Relaxed surfaces of Mo4N2PtGa (P2/m)

Miller indices refer to the conventional cell with roughly a = 5.0 Å, b = 2.9 Å, c = 14.4 Å, beta = 90.3°. A slab's termination, or an adsorbate's site, needn't be the most stable one. Unless it was free, the lattice is the bulk crystal's, which may come from another functional.

A (001) slab (2 Ga, 8 Mo, 4 N and 2 Pt atoms), relaxed in r2SCAN:
16
Lattice="2.832 0 0 0 4.9333 0 0 0 27.1674" pbc="T T F"
Ga 1.416 0.827 7.424
Pt 0 3.338 7.413
Mo 0 1.707 9.637
Mo 1.416 4.124 9.653
N 1.416 0.853 10.994
N 0 3.33 11.038
Mo 0 1.683 12.444
Mo 1.416 4.149 12.455
Mo 1.416 0.784 14.712
Mo 0 3.251 14.724
N 0 1.604 16.129
N 1.416 4.08 16.174
Mo 1.416 0.81 17.514
Mo 0 3.226 17.531
Ga 1.416 4.106 19.743
Pt 0 1.595 19.755
